Relaxed crystal structures

KScGe2O6 (C2/c), relaxed in r2SCAN:
{"group": "C2/c", "cell": {"a": 10.275, "b": 9.45, "c": 5.618, "beta": 104.86}, "sites": [["K", "4e", 0, 0.1889, 0.25], ["Sc", "4e", 0, 0.6013, 0.25], ["Ge", "8f", 0.2163, 0.09, 0.7959], ["O", "8f", 0.1087, 0.4309, 0.1236], ["O", "8f", 0.1492, 0.0128, 1.0259], ["O", "8f", 0.1464, 0.2559, 0.728]]}

KScSi2O6 (C2/c), relaxed in r2SCAN:
{"group": "C2/c", "cell": {"a": 9.915, "b": 9.317, "c": 5.385, "beta": 104}, "sites": [["K", "4e", 0, 0.1884, 0.25], ["Sc", "4e", 0, 0.6067, 0.25], ["Si", "8f", 0.2157, 0.0853, 0.7926], ["O", "8f", 0.1157, 0.4311, 0.1303], ["O", "8f", 0.1478, 0.2415, 0.7333], ["O", "8f", 0.1591, 0.0103, 0.0269]]}
